Relaxed structures from a DFT study of a Si dangling bond (backed by two Ge and one Si) near the interface of HfO2/SiO2 on Si0.75Ge0.25(001) strained to Si

They can include metastable forms and reference structures, such as a clean host or a free molecule. Learned potentials proposed many of the starting structures, and made any amorphous part.

A reaction's end (Ge22H6Hf33NO130Si100, net moment 1 μB), relaxed in r2SCAN:
292
Lattice="10.8885 0 0 0 10.8885 0 1.0626 -0.3853 38.1647" pbc="T T T"
O 2.819 2.78 0.1
O 8.229 8.209 0.113
Si 4.046 3.855 0.221
Si 2.121 7.115 0.234
Si 9.46 9.275 0.18
Si 1.572 1.756 0.32
Si 4.121 9.454 0.288
Si 7.184 7.001 0.389
Si 7.491 1.797 0.494
Si 9.097 3.616 0.481
H 10.661 6.693 0.533
Si 0.162 7.979 1.375
Ge 2.781 0.047 1.542
Si 8.533 0.063 1.648
Si 5.656 2.76 1.62
Si 3.084 5.527 1.633
Ge 5.588 8.204 1.65
Ge 10.929 2.784 1.744
Ge 8.261 5.417 1.773
Si 4.256 1.372 2.943
Ge 1.533 4.247 2.976
Si 9.749 6.812 3.033
Si 1.486 9.495 2.966
Ge 7.023 9.636 2.983
Si 6.879 4.09 3.147
Si 4.327 6.828 3.12
Si 9.758 1.325 3.18
Ge 2.904 2.76 4.349
Si 5.593 0.054 4.377
Si 8.329 2.73 4.439
Si 0.185 5.52 4.449
Si 2.893 8.213 4.377
Ge 8.373 8.195 4.403
Si 0.244 -0.035 4.465
Si 5.629 5.485 4.527
Si 1.571 1.383 5.804
Si 6.955 1.383 5.761
Si 4.231 4.12 5.792
Si 9.718 4.109 5.793
Si 7.013 6.842 5.848
Si 1.549 6.869 5.767
Si 4.27 9.561 5.777
Si 9.728 9.555 5.799
Ge 8.335 0.028 7.156
Si 2.951 0.06 7.169
Ge 5.591 2.735 7.151
Si 11.08 2.743 7.17
Ge 2.885 5.495 7.175
Si 8.395 5.487 7.184
Si 5.632 8.208 7.185
Ge 11.054 8.168 7.182
Si 9.718 1.389 8.544
Si 4.277 1.385 8.595
Si 1.524 4.116 8.56
Ge 6.981 4.134 8.551
Si 4.294 6.832 8.562
Si 9.709 6.816 8.611
Si 6.991 9.549 8.575
Ge 1.557 9.585 8.553
Si 5.673 0.041 9.946
Si 11.02 0.015 9.923
Si 2.932 2.805 9.912
Ge 8.341 2.717 9.965
Si 5.615 5.481 9.958
Si 11.078 5.461 9.962
Ge 2.944 8.19 9.971
Si 8.344 8.197 9.957
Si 1.537 1.408 11.145
Si 9.686 4.127 11.301
Si 1.544 6.818 11.341
Si 6.97 6.84 11.303
Si 4.358 9.573 11.303
Si 6.985 1.354 11.41
Si 4.293 4.124 11.37
Si 9.68 9.555 11.366
Ge 2.941 0.117 12.522
Ge 11.041 2.67 12.561
Si 2.96 5.543 12.718
Ge 8.317 5.485 12.711
Si 11.079 8.19 12.697
Si 8.32 -0.015 12.813
Si 5.644 2.74 12.777
Ge 5.667 8.2 12.766
Ge 1.55 4.079 13.903
Si 1.631 9.602 13.89
Si 4.272 1.336 14.091
Si 9.755 1.325 14.081
Si 9.729 6.856 14.095
Si 6.969 4.107 14.179
Si 4.223 6.914 14.203
Ge 7.021 9.53 14.368
Si 2.627 2.507 15.249
Si 10.904 5.218 15.25
Si 0.531 0.179 15.318
Si 8.697 2.971 15.339
Si 3.243 8.772 15.368
Si 5.038 10.423 15.417
Si 5.824 5.759 15.469
Si 8.24 7.836 15.646
O 1.553 1.381 15.758
O 9.801 4.107 15.813
O 7.047 6.756 15.9
H 0.785 5.828 16.354
O 3.063 3.303 16.594
O 8.166 2.19 16.673
O 11.175 10.246 16.723
H 5.273 -0.031 16.824
O 2.456 8.644 16.834
O 5.108 5.407 16.89
O 8.889 8.067 17.141
Si 1.262 9.36 17.696
Si 2.591 3.373 18.141
O 6.468 3.542 18.061
Si 7.854 2.708 18.177
O 1.065 3.965 18.243
O 10.03 5.9 18.176
Si 5.311 4.647 18.295
Si 9.779 7.488 18.38
O 11.208 8.246 18.394
O 9.224 3.458 18.663
O 2.686 1.893 18.757
O 3.823 4.214 18.811
Si 10.5 4.479 18.825
O 1.957 10.259 18.846
O 7.449 1.488 19.131
O 5.952 5.569 19.463
Si 2.069 0.748 19.7
O 8.995 7.726 19.807
O 0.569 1.27 20.063
O 6.673 10.056 20.148
Si 7.536 0.533 20.42
O 10.731 4.72 20.394
O 9.133 0.245 20.602
O 2.933 0.553 21.045
Si 6.398 5.173 20.976
Si 10.392 1.018 21.227
O 7.841 4.511 21.238
Si 9.2 7.975 21.402
Hf 6.009 8.783 21.481
O 5.294 4.139 21.6
O 6.399 6.645 21.682
O 10.377 8.933 21.749
O 7.081 1.197 21.812
O 3.261 5.735 21.829
Hf 9.723 4.446 22.005
O 10.035 2.401 22.072
O 4.16 8.207 22.051
O 9.325 6.563 22.249
O 7.864 8.561 22.232
O 2.864 3.118 22.333
O 1.56 7.676 22.313
Si 3.899 4.343 22.359
O 11.044 0.259 22.505
Si 3.022 7.162 22.537
O 5.399 10.259 22.742
Hf 3.158 1.011 22.959
O 11.303 4.795 23.315
Hf 0.7 9.21 23.292
Hf 7.591 6.618 23.51
O 2.59 9.931 23.453
Hf 6.588 0.83 23.703
O 4.914 1.939 23.75
O 1.597 1.79 23.898
O 3.849 4.579 24.016
O 6.482 4.985 23.982
Hf 10.442 1.516 24.13
O 8.87 4.843 24.119
O 8.417 1.96 24.173
O 3.355 7.184 24.212
O 5.89 7.593 24.214
Hf 1.856 3.804 24.341
Hf 4.447 9.17 24.291
O 11.473 7.797 24.822
Hf 10.44 6.004 24.91
O 10.64 10.574 24.897
O 8.747 7.43 24.959
O 6.229 10.126 25.055
O 3.724 0.314 25.211
Hf 7.514 3.583 25.184
Hf 5.051 5.896 25.152
O 11.008 3.053 25.425
O 1.392 5.453 25.64
O 6.592 1.645 25.714
Hf 4.553 2.174 25.889
O 2.728 2.984 26.063
O 5.598 3.984 26.091
Hf 2.167 7.292 26.176
O 3.724 8.749 26.192
O 6.722 6.232 26.485
O 3.772 6 26.674
O 8.608 9.747 26.693
O 9.797 5.96 26.784
Hf 6.819 -0.271 26.924
O 1.46 0.752 26.998
Hf 8.309 7.561 26.951
O 1.283 9.091 27.025
Hf 10.527 10.398 26.954
O 8.01 3.723 27.076
Hf 3.022 10.45 27.058
O 9.933 1.431 27.197
Hf 0.947 2.689 27.325
O 4.701 0.853 27.509
O 6.501 8.773 27.697
Hf 6.529 4.88 28.061
O 1.963 6.881 28.24
O 9.979 7.912 28.186
O 7.278 1.109 28.354
O 10.4 3.882 28.381
O 2.256 3.761 28.482
Hf 8.89 2.46 28.56
O 4.926 3.629 28.609
Hf 3.39 5.444 28.659
O 8.025 6.152 28.727
Hf 9.955 5.816 28.927
O 5.245 6.344 29.009
O 2.756 9.71 29.015
O 10.629 10.306 29.032
Hf 0.835 8.481 29.137
Hf 5.623 1.863 29.373
O 0.94 1.83 29.505
Hf 5.801 8.286 29.534
O 7.325 3.447 29.583
O 5.435 10.438 29.796
O 3.754 1.476 30.057
O 11.067 6.897 30.273
O 9.289 1.831 30.445
Hf 2.368 2.932 30.364
O 2.928 5.069 30.544
O 7.428 8.243 30.509
Hf 3.636 10.328 30.646
Hf 10.913 0.45 30.751
O 9.55 4.602 30.95
O 4.392 8.408 30.983
O 0.903 9.315 31.047
O 5.872 2.481 31.399
Hf 7.964 3.21 31.596
O 1.962 0.823 31.767
O 1.073 3.647 31.81
Si 7.713 8.378 32.093
O 3.51 3.336 32.239
Si 10.578 4.417 32.186
O 7.088 4.888 32.282
Hf 11.148 7.804 32.286
O 9.889 0.038 32.428
O 2.379 7.167 32.379
O 9.152 7.77 32.38
O 7.472 9.906 32.54
Hf 2.504 5.138 32.612
Si 4.85 2.568 32.669
O 7.807 1.659 32.807
O 11.246 5.76 32.789
O 6.453 7.555 32.829
O 3.262 9.793 32.785
O 4.296 1.077 33.035
Si 8.434 0.212 33.102
Si 2.794 0.416 33.126
O 4.691 5.895 33.072
Hf 4.047 7.905 33.053
Si 6.335 5.917 33.231
O 9.804 3.491 33.285
O 5.461 3.293 34
O 11.196 8.685 34.071
O 2.029 0.604 34.5
O 2.425 5.176 34.586
O 8.347 0.064 34.732
O 7.048 5.938 34.696
O 3.375 7.622 34.921
O 11.622 2.771 35.01
Si 10.068 3.465 35.054
O 9.527 5.015 35.157
O 9.2 7.535 35.407
Si 2.008 1.865 35.523
O 3.536 2.456 35.472
O 8.835 2.518 35.52
Si 5.151 2.756 35.52
Si 10.73 8.134 35.502
Si 8.421 6.117 35.553
Si 2.42 6.459 35.559
Si 7.863 1.236 35.73
O 6.247 1.548 35.663
O 11.778 6.941 35.874
O 5.447 3.756 36.783
O 10.816 9.206 36.755
O 1.836 1.286 37.034
H 11.735 3.836 37.028
O 2.879 5.911 37.029
N 10.722 3.91 37.062
H 10.574 4.916 37.095
O 7.922 5.942 37.101
O 8.124 0.722 37.237
H 5.878 9.705 37.304
O 4.148 7.934 37.878

A reaction's end (Ge22H6Hf33NO130Si100, net moment 1 μB), relaxed in r2SCAN:
292
Lattice="10.8885 0 0 0 10.8885 0 1.0626 -0.3853 38.1647" pbc="T T T"
O 2.791 2.801 0.066
O 8.357 8.077 0.111
Si 4.036 3.856 0.233
H 10.594 5.656 0.165
Si 9.481 9.257 0.211
Si 2.073 7.114 0.298
Si 4.112 9.444 0.305
Si 1.586 1.737 0.35
Si 7.201 6.975 0.422
Si 7.54 1.845 0.507
Si 9.181 3.622 0.474
Si 0.264 8.143 1.499
Si 8.516 0.045 1.612
Ge 2.835 0.071 1.565
Si 5.665 2.767 1.59
Si 3.087 5.519 1.64
Ge 5.6 8.197 1.64
Ge 10.935 2.737 1.779
Ge 8.253 5.366 1.771
Si 4.295 1.394 2.947
Ge 1.553 4.212 2.987
Si 9.796 6.787 2.958
Si 1.529 9.524 2.981
Ge 7.034 9.626 2.972
Si 6.878 4.066 3.146
Si 4.345 6.817 3.118
Si 9.749 1.276 3.171
Si 5.614 0.048 4.372
Ge 2.931 2.748 4.363
Si 8.334 2.703 4.412
Si 0.195 5.506 4.428
Si 2.914 8.2 4.374
Ge 8.405 8.167 4.352
Si 5.641 5.476 4.524
Si 0.256 10.841 4.469
Si 1.583 1.371 5.8
Si 6.974 1.369 5.758
Si 4.249 4.115 5.796
Si 9.724 4.089 5.768
Si 7.041 6.831 5.824
Si 1.561 6.852 5.753
Si 9.744 9.521 5.781
Si 4.287 9.552 5.768
Ge 8.352 0.003 7.139
Ge 5.606 2.72 7.145
Si 2.963 0.046 7.162
Si 0.199 2.732 7.155
Ge 2.895 5.485 7.168
Si 8.407 5.469 7.167
Ge 11.067 8.146 7.173
Si 5.656 8.195 7.164
Si 9.73 1.372 8.527
Si 1.532 4.104 8.549
Ge 6.995 4.121 8.54
Si 4.311 6.823 8.545
Ge 1.567 9.569 8.541
Si 4.288 1.372 8.586
Si 9.719 6.796 8.598
Si 7.004 9.536 8.563
Si 5.685 0.029 9.934
Si 11.032 0.002 9.91
Si 2.94 2.793 9.9
Si 5.626 5.469 9.944
Si 8.355 8.181 9.943
Ge 8.351 2.7 9.95
Si 11.087 5.445 9.953
Ge 2.957 8.177 9.957
Si 1.546 1.395 11.134
Si 9.694 4.111 11.289
Si 1.555 6.805 11.327
Si 6.979 6.828 11.29
Si 4.367 9.562 11.29
Si 6.995 1.342 11.399
Si 4.302 4.113 11.357
Si 9.69 9.542 11.352
Ge 2.95 0.105 12.511
Ge 11.049 2.656 12.549
Si 2.969 5.531 12.705
Ge 8.325 5.473 12.697
Si 11.088 8.178 12.683
Si 8.329 -0.027 12.8
Si 5.652 2.729 12.764
Ge 5.675 8.188 12.751
Ge 1.555 4.069 13.89
Si 1.638 9.592 13.879
Si 4.279 1.328 14.081
Si 9.761 1.315 14.07
Si 9.736 6.845 14.083
Si 6.976 4.098 14.165
Si 4.229 6.906 14.189
Ge 7.027 9.52 14.353
Si 2.632 2.497 15.235
Si 10.91 5.207 15.238
Si 0.537 0.172 15.304
Si 8.704 2.964 15.325
Si 3.249 8.764 15.357
Si 5.045 10.413 15.406
Si 5.831 5.753 15.452
Si 8.243 7.828 15.63
O 1.561 1.37 15.752
O 9.809 4.096 15.81
O 7.054 6.745 15.896
H 0.79 5.816 16.345
O 3.062 3.297 16.583
O 8.166 2.189 16.663
O 11.177 10.239 16.712
H 5.281 -0.044 16.814
O 2.463 8.639 16.828
O 5.107 5.401 16.873
O 8.889 8.068 17.129
Si 1.264 9.353 17.681
Si 2.588 3.371 18.125
O 6.466 3.542 18.058
Si 7.852 2.708 18.162
O 1.062 3.963 18.238
O 10.024 5.899 18.167
Si 5.305 4.645 18.277
Si 9.778 7.489 18.364
O 11.209 8.242 18.387
O 2.679 1.893 18.749
O 9.219 3.456 18.661
O 3.819 4.212 18.8
Si 10.496 4.478 18.809
O 1.951 10.254 18.84
O 7.446 1.489 19.121
O 5.939 5.571 19.451
Si 2.056 0.746 19.682
O 8.995 7.728 19.797
O 11.443 1.269 20.048
O 6.659 10.061 20.141
Si 7.523 0.538 20.41
O 10.721 4.722 20.383
O 9.117 0.245 20.606
O 2.916 0.558 21.035
Si 6.377 5.177 20.962
Si 10.382 1.022 21.215
O 7.821 4.521 21.239
Si 9.187 7.979 21.39
Hf 5.99 8.787 21.465
O 5.275 4.143 21.593
O 6.371 6.647 21.672
O 7.062 1.205 21.8
O 3.242 5.744 21.823
O 10.354 8.943 21.755
Hf 9.708 4.452 21.986
O 10.021 2.405 22.062
O 4.14 8.217 22.051
O 9.314 6.568 22.244
O 7.844 8.558 22.216
O 2.84 3.128 22.323
Si 3.879 4.35 22.348
O 1.54 7.684 22.311
O 11.041 0.27 22.495
Si 3.003 7.17 22.531
O 5.386 10.262 22.731
Hf 3.135 1.02 22.942
O 11.282 4.802 23.305
Hf 0.684 9.222 23.285
O 2.577 9.941 23.449
Hf 7.569 6.62 23.491
Hf 6.568 0.837 23.686
O 4.891 1.942 23.738
O 1.582 1.801 23.896
O 3.831 4.583 24.008
O 6.458 4.991 23.979
Hf 10.426 1.527 24.114
O 8.849 4.85 24.111
O 8.398 1.967 24.163
O 3.335 7.189 24.207
O 5.869 7.598 24.205
Hf 1.836 3.815 24.331
Hf 4.43 9.177 24.28
O 11.452 7.814 24.82
Hf 10.42 6.019 24.89
O 8.719 7.438 24.945
O 10.626 10.589 24.891
O 6.211 10.133 25.045
Hf 5.027 5.906 25.143
O 3.706 0.323 25.216
Hf 7.494 3.591 25.169
O 10.988 3.06 25.416
O 1.369 5.466 25.626
O 6.569 1.656 25.7
Hf 4.53 2.184 25.873
O 2.706 2.998 26.059
O 5.578 3.996 26.091
Hf 2.146 7.302 26.169
O 3.705 8.757 26.186
O 6.69 6.256 26.482
O 3.749 6.007 26.67
O 8.595 9.754 26.678
O 9.779 5.98 26.766
Hf 6.812 -0.258 26.907
Hf 8.289 7.569 26.937
Hf 10.513 10.406 26.944
O 1.445 0.761 27.007
O 1.269 9.104 27.026
O 7.985 3.741 27.064
Hf 3.01 10.46 27.057
O 9.913 1.438 27.188
Hf 0.928 2.701 27.313
O 4.679 0.879 27.509
O 6.486 8.802 27.707
Hf 6.497 4.899 28.047
O 1.933 6.888 28.231
O 9.961 7.927 28.181
O 7.255 1.118 28.343
O 10.378 3.898 28.359
Hf 8.866 2.479 28.531
O 2.227 3.776 28.481
O 4.891 3.657 28.614
Hf 3.368 5.456 28.654
O 8.011 6.154 28.707
Hf 9.944 5.838 28.907
O 5.214 6.375 29.006
O 2.756 9.706 29.021
O 10.606 10.318 29.03
Hf 0.82 8.495 29.134
Hf 5.586 1.866 29.356
O 0.907 1.852 29.506
Hf 5.765 8.312 29.536
O 7.284 3.448 29.559
O 5.403 10.471 29.81
O 3.716 1.492 30.048
O 11.057 6.917 30.274
O 9.262 1.861 30.428
Hf 2.341 2.951 30.359
O 2.892 5.095 30.544
O 7.379 8.19 30.521
Hf 10.88 0.472 30.742
Hf 3.598 10.352 30.665
O 9.526 4.646 30.898
O 4.396 8.453 31.029
O 0.899 9.343 31.043
O 5.833 2.483 31.395
Hf 7.913 3.216 31.546
O 1.929 0.842 31.75
O 1.043 3.668 31.818
Si 10.565 4.487 32.114
Si 7.703 8.383 32.092
O 3.487 3.36 32.231
O 7.058 4.902 32.224
Hf 11.155 7.848 32.296
O 9.866 0.076 32.441
O 2.387 7.19 32.406
O 9.163 7.821 32.364
O 7.449 9.926 32.473
Hf 2.504 5.164 32.62
Si 4.816 2.577 32.673
O 7.789 1.679 32.776
O 11.224 5.793 32.788
O 3.195 9.816 32.831
O 6.489 7.564 32.901
O 4.239 1.094 33.04
Si 8.39 0.223 33.087
Si 2.727 0.45 33.135
O 4.713 5.921 33.097
Hf 4.058 7.937 33.08
O 9.743 3.571 33.216
Si 6.363 5.912 33.24
O 5.419 3.288 34.012
O 11.199 8.693 34.092
O 1.887 0.743 34.448
O 2.442 5.201 34.591
O 7.187 5.808 34.647
O 8.232 0.042 34.71
Si 9.936 3.385 34.87
O 3.423 7.641 34.948
O 11.46 2.841 35.264
O 8.707 2.497 35.362
O 9.272 7.422 35.392
O 3.445 2.516 35.472
Si 5.081 2.763 35.538
O 9.634 4.87 35.454
Si 10.759 8.119 35.526
Si 1.927 1.899 35.59
Si 8.471 6.034 35.623
Si 2.476 6.476 35.585
Si 7.765 1.213 35.726
O 6.146 1.518 35.674
O 11.836 6.957 35.892
O 5.419 3.765 36.779
O 10.809 9.189 36.77
H 11.001 4.985 36.861
O 2.929 5.92 37.048
O 1.853 1.218 37.053
O 7.858 5.97 37.12
O 8.135 0.801 37.226
H 1.45 4.179 37.342
H 5.839 9.648 37.277
N 11.439 4.528 37.663
O 4.063 7.969 37.955

A reaction's end (Ge22H6Hf33NO130Si100, net moment 1 μB), relaxed in r2SCAN:
292
Lattice="10.8885 0 0 0 10.8885 0 1.0626 -0.3853 38.1647" pbc="T T T"
O 2.814 2.783 0.096
O 8.225 8.21 0.109
Si 4.04 3.859 0.216
Si 2.115 7.118 0.229
Si 9.454 9.277 0.176
Si 1.567 1.758 0.315
Si 4.116 9.456 0.283
Si 7.178 7.003 0.385
Si 7.485 1.799 0.49
Si 9.091 3.617 0.476
H 10.659 6.693 0.532
Si 0.157 7.982 1.372
Ge 2.776 0.049 1.537
Si 8.526 0.065 1.643
Si 5.65 2.762 1.615
Si 3.078 5.53 1.628
Ge 5.582 8.205 1.646
Ge 10.923 2.786 1.738
Ge 8.255 5.418 1.768
Si 4.25 1.374 2.939
Ge 1.526 4.249 2.971
Si 9.742 6.814 3.029
Si 1.481 9.497 2.961
Ge 7.017 9.638 2.978
Si 6.873 4.092 3.143
Si 4.321 6.83 3.116
Si 9.752 1.327 3.175
Ge 2.898 2.761 4.344
Si 5.588 0.055 4.373
Si 8.323 2.732 4.434
Si 0.179 5.522 4.444
Si 2.887 8.215 4.373
Ge 8.367 8.197 4.399
Si 0.238 -0.033 4.46
Si 5.623 5.486 4.522
Si 1.565 1.384 5.799
Si 6.949 1.384 5.756
Si 4.225 4.121 5.787
Si 9.712 4.11 5.789
Si 7.007 6.844 5.843
Si 1.543 6.87 5.762
Si 4.264 9.562 5.772
Si 9.723 9.556 5.794
Ge 5.586 2.736 7.147
Ge 8.329 0.029 7.151
Si 2.945 0.062 7.165
Si 11.074 2.744 7.165
Ge 2.879 5.497 7.17
Si 8.389 5.489 7.18
Si 5.626 8.209 7.18
Ge 11.049 8.169 7.177
Si 9.712 1.391 8.539
Ge 6.976 4.135 8.546
Ge 1.551 9.586 8.548
Si 4.271 1.386 8.591
Si 1.519 4.118 8.556
Si 4.288 6.833 8.558
Si 9.703 6.818 8.606
Si 6.986 9.55 8.57
Si 5.668 0.043 9.941
Si 11.014 0.017 9.918
Si 2.926 2.807 9.908
Ge 8.335 2.719 9.961
Si 5.61 5.483 9.953
Si 11.073 5.463 9.957
Ge 2.938 8.192 9.966
Si 8.339 8.198 9.952
Si 1.531 1.41 11.141
Si 9.68 4.13 11.296
Si 1.539 6.82 11.337
Si 6.964 6.842 11.298
Si 4.352 9.575 11.298
Si 6.979 1.356 11.405
Si 4.288 4.126 11.366
Si 9.674 9.557 11.361
Ge 2.935 0.119 12.517
Ge 11.036 2.672 12.556
Si 2.955 5.545 12.713
Ge 8.312 5.487 12.707
Si 11.074 8.192 12.692
Si 8.315 -0.012 12.808
Si 5.639 2.743 12.772
Ge 5.661 8.202 12.761
Ge 1.544 4.082 13.898
Si 1.626 9.606 13.885
Si 4.266 1.34 14.085
Si 9.749 1.328 14.076
Si 9.725 6.859 14.09
Si 6.964 4.11 14.174
Si 4.217 6.918 14.198
Ge 7.016 9.533 14.363
Si 2.622 2.511 15.244
Si 10.9 5.221 15.247
Si 0.526 0.183 15.313
Si 8.693 2.975 15.334
Si 3.237 8.776 15.363
Si 5.032 10.427 15.412
Si 5.819 5.763 15.463
Si 8.235 7.84 15.64
O 1.548 1.385 15.752
O 9.796 4.111 15.809
O 7.042 6.759 15.894
H 0.78 5.832 16.352
O 3.058 3.308 16.588
O 8.161 2.194 16.668
O 11.169 10.25 16.717
H 5.267 -0.025 16.818
O 2.451 8.65 16.829
O 5.102 5.412 16.884
O 8.883 8.072 17.135
Si 1.256 9.365 17.691
Si 2.586 3.378 18.135
O 6.463 3.548 18.054
Si 7.849 2.714 18.171
O 1.06 3.971 18.237
O 10.024 5.905 18.169
Si 5.306 4.652 18.29
Si 9.773 7.493 18.374
O 11.202 8.251 18.389
O 9.219 3.462 18.657
O 2.68 1.898 18.751
O 3.818 4.219 18.805
Si 10.495 4.484 18.818
O 1.95 10.264 18.841
O 7.442 1.495 19.126
O 5.947 5.574 19.457
Si 2.063 0.753 19.694
O 8.99 7.731 19.801
O 0.563 1.276 20.057
O 6.667 10.062 20.142
Si 7.53 0.539 20.415
O 10.726 4.726 20.388
O 9.127 0.251 20.595
O 2.927 0.559 21.039
Si 6.392 5.179 20.97
Si 10.386 1.024 21.221
O 7.835 4.518 21.232
Si 9.194 7.982 21.395
Hf 6.003 8.79 21.475
O 5.288 4.145 21.595
O 6.393 6.651 21.675
O 10.371 8.939 21.743
O 7.075 1.203 21.807
O 3.255 5.742 21.823
Hf 9.717 4.453 21.999
O 4.154 8.214 22.045
O 10.028 2.407 22.066
O 9.319 6.569 22.243
O 7.859 8.567 22.226
O 2.857 3.125 22.328
O 1.554 7.682 22.307
Si 3.893 4.35 22.353
O 11.038 0.266 22.499
Si 3.016 7.169 22.531
O 5.394 10.265 22.736
Hf 3.152 1.017 22.953
O 11.297 4.802 23.309
Hf 0.694 9.216 23.286
O 2.584 9.937 23.447
Hf 7.585 6.624 23.503
Hf 6.582 0.836 23.697
O 4.908 1.945 23.744
O 1.591 1.797 23.892
O 3.843 4.586 24.01
O 6.476 4.992 23.976
Hf 10.436 1.522 24.124
O 8.864 4.849 24.113
O 8.411 1.967 24.167
O 3.349 7.19 24.205
O 5.884 7.6 24.208
Hf 1.85 3.811 24.335
Hf 4.441 9.177 24.285
O 11.467 7.804 24.816
Hf 10.434 6.01 24.904
O 10.633 10.581 24.891
O 8.741 7.436 24.953
O 6.223 10.132 25.05
Hf 5.046 5.903 25.146
O 3.718 0.321 25.205
Hf 7.508 3.59 25.178
O 11.002 3.06 25.419
O 1.386 5.46 25.634
O 6.586 1.652 25.708
Hf 4.547 2.18 25.883
O 2.722 2.991 26.057
O 5.592 3.991 26.085
Hf 2.161 7.299 26.169
O 3.718 8.756 26.186
O 6.716 6.239 26.479
O 3.766 6.006 26.668
O 8.602 9.754 26.687
O 9.791 5.966 26.778
Hf 6.813 -0.264 26.918
Hf 8.303 7.568 26.945
Hf 10.521 10.405 26.948
O 1.454 0.758 26.992
O 1.276 9.097 27.019
O 8.004 3.73 27.07
Hf 3.016 10.457 27.052
O 9.927 1.438 27.191
Hf 0.941 2.695 27.319
O 4.695 0.86 27.504
O 6.495 8.779 27.692
Hf 6.523 4.887 28.055
O 1.957 6.888 28.234
O 9.973 7.918 28.181
O 7.272 1.115 28.348
O 10.394 3.889 28.376
O 2.25 3.767 28.476
Hf 8.884 2.467 28.554
O 4.92 3.635 28.603
Hf 3.384 5.45 28.652
O 8.019 6.159 28.722
Hf 9.948 5.823 28.921
O 5.239 6.35 29.003
O 2.75 9.716 29.009
O 10.623 10.312 29.026
Hf 0.829 8.487 29.131
Hf 5.616 1.869 29.367
O 0.933 1.836 29.499
Hf 5.794 8.293 29.528
O 7.319 3.454 29.578
O 5.428 10.444 29.79
O 3.747 1.483 30.051
O 11.061 6.903 30.267
O 9.283 1.837 30.439
Hf 2.361 2.938 30.358
O 2.922 5.076 30.537
O 7.421 8.249 30.503
Hf 3.629 10.334 30.64
Hf 10.907 0.456 30.745
O 9.543 4.608 30.946
O 4.386 8.415 30.978
O 0.898 9.322 31.041
O 5.866 2.487 31.393
Hf 7.958 3.217 31.59
O 1.956 0.829 31.762
O 1.067 3.654 31.805
Si 7.706 8.385 32.087
O 3.505 3.344 32.233
Si 10.572 4.423 32.182
O 7.081 4.895 32.277
Hf 11.141 7.811 32.281
O 9.883 0.044 32.422
O 2.372 7.175 32.373
O 9.145 7.777 32.374
O 7.466 9.913 32.533
Hf 2.498 5.145 32.605
Si 4.844 2.575 32.664
O 7.802 1.666 32.802
O 11.24 5.767 32.784
O 6.446 7.562 32.823
O 3.257 9.8 32.78
O 4.29 1.085 33.03
Hf 4.04 7.912 33.048
Si 8.429 0.219 33.097
Si 2.787 0.422 33.121
O 4.685 5.902 33.066
Si 6.329 5.924 33.226
O 9.8 3.497 33.282
O 5.454 3.3 33.995
O 11.189 8.691 34.066
O 2.023 0.61 34.494
O 2.419 5.181 34.579
O 8.341 0.07 34.726
O 7.041 5.945 34.691
O 3.368 7.627 34.916
O 11.616 2.776 35.008
Si 10.062 3.47 35.051
O 9.518 5.02 35.153
O 9.193 7.54 35.402
Si 2.002 1.87 35.519
O 3.53 2.462 35.468
O 8.83 2.523 35.517
Si 5.145 2.762 35.515
Si 8.414 6.122 35.549
Si 10.723 8.139 35.497
Si 2.413 6.464 35.553
Si 7.857 1.241 35.725
O 6.241 1.554 35.658
O 11.771 6.946 35.868
O 5.441 3.761 36.779
O 10.809 9.21 36.75
O 1.831 1.288 37.03
H 11.727 3.85 37.026
O 2.872 5.915 37.023
N 10.714 3.917 37.059
H 10.557 4.922 37.092
O 7.915 5.947 37.096
O 8.117 0.726 37.232
H 5.872 9.707 37.3
O 4.143 7.937 37.873
